Relaxed structures: R-3m PdCoO2(0001) on P6/mmm BaAg5(11-21)

8 cells of PdCoO2(0001) on 1 of BaAg5(11-21), with [5-4-10] along [1-213]; the film is strained by +3.4% and −4.2% in the plane and +0.4% along its normal. The learned potential PET-MAD placed the film on the substrate, for up to three pairs of terminations. DFT then relaxed up to 6 Å on each side of the interface, with the rest of the substrate held and the rest of the film rigid, and the same atoms of each slab alone.

The interface (25 Ag, 5 Ba, 16 Co, 32 O and 16 Pd atoms), relaxed in r2SCAN+rVV10:
94
Lattice="7.3856 0 0 -0.4945 7.369 0 0 0 35.84" pbc="T T F"
Ag 0.404 6.526 6.567
Ba 2.898 4.193 7.161
Ag 5.182 6.731 7.448
Ag 3.088 0.506 7.5
Ag 0.523 1.746 7.451
Ag 6.59 4.251 7.501
Ag 5.353 1.898 8.604
Ag 2.847 2.029 9.867
Ag 0.277 3.178 9.888
Ag 5.06 4.393 9.87
Ba 0.038 6.87 9.884
Ag 3.739 6.88 9.89
Ag 2.535 4.533 11.08
Ag 1.396 2.148 12.312
Ba 5.089 2.148 12.312
Ag 0 4.604 12.312
Ag 4.841 5.833 12.312
Ag 2.297 7.061 12.312
Ag -0.249 7.139 13.521
Ag 2.551 1.15 14.707
Ag 5.912 4.745 14.707
Ag -0.042 2.242 14.802
Ba 2.165 4.88 14.831
Ag 4.65 7.258 14.804
Ag 4.804 2.413 16.129
Ag 3.593 0.126 17.1
Ag 2.209 2.538 17.15
Ag 7.005 3.773 17.099
Ag 4.502 4.995 17.146
Ba 7.159 0.21 17.688
Pd 1.861 5.166 17.83
Pd 5.342 1.906 19.208
Pd 0.772 3.101 19.443
Pd 3.387 3.744 19.446
Pd 5.955 4.614 19.441
Pd 3.868 6.402 19.438
Pd 2.684 1.117 19.454
Pd 0.552 6.39 19.702
O 2.695 0.908 21.525
O 5.413 1.824 21.45
O 0.729 2.756 21.491
O 3.444 3.67 21.512
O 6.146 4.59 21.515
O 1.467 5.51 21.546
O 4.173 6.438 21.494
O -0.479 7.319 21.477
Co 6.99 1.536 22.432
Co 4.294 0.627 22.456
Co 2.311 2.465 22.473
Co 5.026 3.375 22.457
Co 0.345 4.303 22.483
Co 3.052 5.229 22.477
Co 5.762 6.152 22.464
Co 1.075 7.064 22.503
O 5.874 0.346 23.423
O 1.178 1.271 23.437
O 3.901 2.18 23.433
O 6.6 3.084 23.43
O 1.928 4.023 23.444
O 4.64 4.941 23.438
O -0.052 5.862 23.45
O 2.676 6.793 23.445
Pd 5.859 0.332 25.431
Pd 1.181 1.253 25.431
Pd 3.888 2.174 25.431
Pd 6.596 3.095 25.431
Pd 1.918 4.016 25.431
Pd 4.626 4.938 25.431
Pd -0.051 5.859 25.431
Pd 2.656 6.78 25.431
O 5.848 0.324 27.398
O 1.17 1.245 27.398
O 3.878 2.167 27.398
O 6.586 3.088 27.398
O 1.908 4.009 27.398
O 4.616 4.93 27.398
O -0.062 5.851 27.398
O 2.646 6.772 27.398
Co 0.047 0.045 28.394
Co 2.755 0.966 28.394
Co 5.462 1.888 28.394
Co 0.784 2.809 28.394
Co 3.492 3.73 28.394
Co 6.2 4.651 28.394
Co 1.522 5.572 28.394
Co 4.23 6.493 28.394
O 4.328 0.676 29.273
O 7.036 1.597 29.273
O 2.358 2.518 29.273
O 5.066 3.439 29.273
O 0.388 4.36 29.273
O 3.096 5.281 29.273
O 5.804 6.202 29.273
O 1.126 7.123 29.273

The strained slab of R-3m PdCoO2(0001) alone (16 Co, 32 O and 16 Pd atoms), relaxed in r2SCAN+rVV10:
64
Lattice="7.3856 0 0 -0.4945 7.369 0 0 0 23.04" pbc="T T F"
Pd 7.372 0.057 6.607
Pd 2.694 0.978 6.607
Pd 5.402 1.899 6.607
Pd 0.724 2.82 6.607
Pd 3.432 3.741 6.607
Pd 6.14 4.662 6.607
Pd 1.462 5.583 6.607
Pd 4.17 6.505 6.607
O 7.34 0.021 8.648
O 2.662 0.943 8.648
O 5.369 1.864 8.648
O 0.691 2.785 8.648
O 3.4 3.706 8.648
O 6.107 4.627 8.648
O 1.429 5.549 8.648
O 4.137 6.47 8.648
Co 4.243 0.66 9.614
Co 6.951 1.581 9.613
Co 2.273 2.502 9.613
Co 4.981 3.424 9.614
Co 0.303 4.344 9.614
Co 3.011 5.265 9.613
Co 5.719 6.186 9.614
Co 1.041 7.108 9.614
O 5.826 0.377 10.584
O 1.147 1.299 10.584
O 3.855 2.22 10.584
O 6.564 3.14 10.584
O 1.885 4.061 10.584
O 4.593 4.983 10.584
O -0.084 5.904 10.584
O 2.623 6.825 10.584
Pd 5.816 0.369 12.585
Pd 1.139 1.29 12.585
Pd 3.846 2.212 12.585
Pd 6.554 3.133 12.585
Pd 1.876 4.054 12.585
Pd 4.584 4.975 12.585
Pd -0.094 5.896 12.585
Pd 2.614 6.817 12.585
O 5.806 0.362 14.552
O 1.128 1.283 14.552
O 3.836 2.204 14.552
O 6.543 3.125 14.552
O 1.866 4.046 14.552
O 4.573 4.967 14.552
O -0.104 5.888 14.552
O 2.603 6.809 14.552
Co 0.005 0.083 15.548
Co 2.712 1.004 15.548
Co 5.42 1.925 15.548
Co 0.742 2.846 15.548
Co 3.45 3.767 15.548
Co 6.158 4.688 15.548
Co 1.48 5.609 15.548
Co 4.188 6.53 15.548
O 4.286 0.713 16.427
O 6.994 1.634 16.427
O 2.316 2.555 16.427
O 5.024 3.476 16.427
O 0.346 4.397 16.427
O 3.054 5.319 16.427
O 5.762 6.24 16.427
O 1.084 7.161 16.427

The interface (25 Ag, 5 Ba, 16 Co, 32 O and 16 Pd atoms), relaxed in r2SCAN+rVV10:
94
Lattice="7.3856 0 0 -0.4945 7.369 0 0 0 35.84" pbc="T T F"
Ba 5.581 1.683 6.84
Ag 0.673 4.143 7.006
Ag 2.801 6.421 7.008
Ag 1.939 1.661 7.086
Ag 5.361 5.323 7.085
Ag 0.287 6.636 8.216
Ag 3.078 0.578 9.436
Ag 6.521 4.26 9.438
Ag 0.469 1.773 9.461
Ba 2.823 4.265 9.454
Ag 5.154 6.783 9.461
Ag 5.317 1.931 10.64
Ag 2.792 1.994 11.885
Ag 0.247 3.222 11.885
Ag 5.089 4.45 11.885
Ba 0 6.907 11.885
Ag 3.693 6.907 11.885
Ag 2.512 4.537 13.105
Ba 5.197 1.989 14.164
Ag 1.35 2.148 14.333
Ag -0.085 4.632 14.34
Ag 4.784 5.831 14.328
Ag 2.227 7.075 14.387
Ag -0.35 7.187 15.84
Ag 2.336 1.126 16.838
Ag -0.084 2.456 16.787
Ba 2.165 4.767 16.786
Ag 5.907 4.894 16.798
Ag 4.333 7.142 16.794
Ag 4.653 2.525 17.078
Pd 4.222 5.306 19.042
Pd 6.837 6.253 19.017
Pd 0.7 1.506 19.142
Pd 2.205 7.068 19.097
Pd 5.399 0.774 19.16
Pd 3.258 2.447 19.214
Pd 6.124 3.447 19.158
Pd 1.345 4.323 19.212
O 5.309 0.642 21.241
O 0.633 1.557 21.237
O 6.053 3.408 21.233
O 4.063 5.242 21.228
O 6.79 6.164 21.206
O 2.103 7.075 21.241
O 3.324 2.489 21.272
O 1.373 4.326 21.289
Co 6.888 0.348 22.193
Co 2.209 1.271 22.213
Co 4.916 2.198 22.207
Co 0.237 3.114 22.214
Co 2.95 4.045 22.225
Co 5.655 4.968 22.187
Co 0.973 5.884 22.209
Co 3.683 6.798 22.199
O 1.08 0.072 23.175
O 3.795 0.993 23.177
O 6.498 1.907 23.172
O 1.818 2.831 23.186
O 4.54 3.765 23.176
O -0.157 4.68 23.175
O 2.56 5.609 23.182
O 5.27 6.519 23.168
Pd 1.076 0.066 25.171
Pd 3.784 0.987 25.171
Pd 6.491 1.908 25.171
Pd 1.814 2.829 25.171
Pd 4.521 3.75 25.171
Pd -0.156 4.672 25.171
Pd 2.551 5.593 25.171
Pd 5.259 6.514 25.171
O 1.065 0.058 27.137
O 3.773 0.979 27.137
O 6.481 1.9 27.137
O 1.803 2.822 27.137
O 4.511 3.743 27.137
O -0.167 4.664 27.137
O 2.541 5.585 27.137
O 5.249 6.506 27.137
Co 5.357 0.7 28.134
Co 0.68 1.621 28.134
Co 3.387 2.543 28.134
Co 6.095 3.464 28.134
Co 1.417 4.385 28.134
Co 4.125 5.306 28.134
Co 6.833 6.227 28.134
Co 2.155 7.148 28.134
O 6.931 0.409 29.013
O 2.253 1.331 29.013
O 4.961 2.252 29.013
O 0.283 3.173 29.013
O 2.991 4.094 29.013
O 5.699 5.015 29.013
O 1.021 5.936 29.013
O 3.729 6.857 29.013

The interface (25 Ag, 5 Ba, 16 Co, 32 O and 16 Pd atoms), relaxed in r2SCAN+rVV10:
94
Lattice="7.3856 0 0 -0.4945 7.369 0 0 0 35.84" pbc="T T F"
Ag 0.404 6.526 6.678
Ba 2.898 4.193 7.271
Ag 3.088 0.506 7.61
Ag 0.523 1.746 7.561
Ag 6.59 4.251 7.611
Ag 5.182 6.731 7.559
Ag 5.353 1.898 8.714
Ag 2.847 2.029 9.978
Ag 0.277 3.178 9.998
Ag 5.06 4.393 9.98
Ba 0.038 6.87 9.995
Ag 3.739 6.88 10
Ag 2.535 4.533 11.191
Ag 1.396 2.148 12.423
Ba 5.089 2.148 12.423
Ag 0 4.604 12.423
Ag 4.841 5.833 12.423
Ag 2.297 7.061 12.423
Ag -0.276 7.156 13.638
Ag 2.558 1.061 14.843
Ag 0.058 2.328 14.893
Ag 5.961 4.756 14.923
Ba 2.227 4.854 14.858
Ag 4.583 7.184 14.852
Ag 4.839 2.398 16.002
Ag 2.294 2.543 17.147
Ag 3.767 0.07 17.248
Ag 7.061 3.615 17.308
Ag 4.382 4.799 17.373
Ba -0.448 7.304 17.404
O 4.353 0.653 19.303
O 7.059 1.594 19.277
O 2.379 2.506 19.308
O 5.085 3.438 19.295
O 0.4 4.348 19.282
O 3.138 5.264 19.289
O 5.804 6.165 19.301
O 1.179 7.111 19.285
Co 5.927 0.377 20.284
Co 1.258 1.301 20.28
Co 3.965 2.222 20.263
Co 6.666 3.144 20.277
Co 1.992 4.064 20.258
Co 4.694 4.975 20.3
Co 0.024 5.897 20.28
Co 2.739 6.823 20.282
O 0.132 0.094 21.239
O 2.839 1.016 21.241
O 5.543 1.939 21.237
O 0.866 2.862 21.238
O 3.565 3.775 21.239
O 6.288 4.699 21.249
O 1.606 5.618 21.235
O 4.314 6.547 21.253
Pd 0.121 0.086 23.226
Pd 2.826 1.006 23.226
Pd 5.533 1.928 23.225
Pd 0.857 2.849 23.225
Pd 3.56 3.767 23.226
Pd 6.276 4.691 23.23
Pd 1.594 5.609 23.224
Pd 4.303 6.537 23.232
O 0.109 0.076 25.224
O 2.817 0.998 25.224
O 5.525 1.919 25.224
O 0.847 2.84 25.224
O 3.555 3.761 25.224
O 6.263 4.682 25.224
O 1.585 5.603 25.224
O 4.293 6.524 25.224
Co 4.4 0.717 26.187
Co 7.108 1.638 26.187
Co 2.43 2.559 26.187
Co 5.138 3.481 26.187
Co 0.46 4.402 26.187
Co 3.168 5.323 26.187
Co 5.876 6.244 26.187
Co 1.198 7.165 26.187
O 5.982 0.435 27.133
O 1.304 1.356 27.133
O 4.012 2.277 27.133
O 6.72 3.198 27.133
O 2.042 4.119 27.133
O 4.75 5.041 27.133
O 0.072 5.962 27.133
O 2.78 6.883 27.133
Pd 5.983 0.432 29.199
Pd 1.305 1.353 29.199
Pd 4.013 2.274 29.199
Pd 6.721 3.195 29.199
Pd 2.043 4.116 29.199
Pd 4.751 5.037 29.199
Pd 0.073 5.958 29.199
Pd 2.781 6.88 29.199

The strained slab of R-3m PdCoO2(0001) alone (16 Co, 32 O and 16 Pd atoms), relaxed in r2SCAN+rVV10:
64
Lattice="7.3856 0 0 -0.4945 7.369 0 0 0 23.04" pbc="T T F"
O 4.347 0.671 6.59
O 7.055 1.592 6.59
O 2.377 2.513 6.59
O 5.085 3.434 6.59
O 0.407 4.355 6.59
O 3.115 5.277 6.59
O 5.823 6.198 6.59
O 1.145 7.119 6.59
Co 5.921 0.38 7.482
Co 1.243 1.301 7.481
Co 3.951 2.222 7.481
Co 6.659 3.143 7.481
Co 1.981 4.064 7.481
Co 4.689 4.985 7.481
Co 0.011 5.906 7.481
Co 2.718 6.828 7.481
O 0.12 0.1 8.476
O 2.828 1.021 8.476
O 5.536 1.942 8.476
O 0.858 2.864 8.476
O 3.566 3.785 8.476
O 6.274 4.705 8.476
O 1.596 5.627 8.476
O 4.303 6.548 8.476
Pd 0.11 0.089 10.453
Pd 2.818 1.01 10.453
Pd 5.526 1.931 10.453
Pd 0.848 2.852 10.453
Pd 3.556 3.774 10.453
Pd 6.264 4.695 10.453
Pd 1.586 5.616 10.453
Pd 4.294 6.537 10.453
O 0.103 0.081 12.453
O 2.811 1.002 12.453
O 5.519 1.923 12.453
O 0.841 2.844 12.453
O 3.548 3.765 12.453
O 6.256 4.687 12.453
O 1.578 5.608 12.453
O 4.286 6.529 12.453
Co 4.394 0.722 13.416
Co 7.102 1.643 13.416
Co 2.424 2.564 13.416
Co 5.132 3.485 13.416
Co 0.454 4.406 13.416
Co 3.162 5.327 13.416
Co 5.869 6.249 13.416
Co 1.192 7.17 13.416
O 5.976 0.439 14.362
O 1.298 1.361 14.362
O 4.006 2.282 14.362
O 6.714 3.203 14.362
O 2.036 4.124 14.362
O 4.744 5.045 14.362
O 0.066 5.966 14.362
O 2.774 6.887 14.362
Pd 5.977 0.436 16.428
Pd 1.299 1.357 16.428
Pd 4.007 2.279 16.428
Pd 6.714 3.2 16.428
Pd 2.037 4.121 16.428
Pd 4.745 5.042 16.428
Pd 0.067 5.963 16.428
Pd 2.774 6.884 16.428
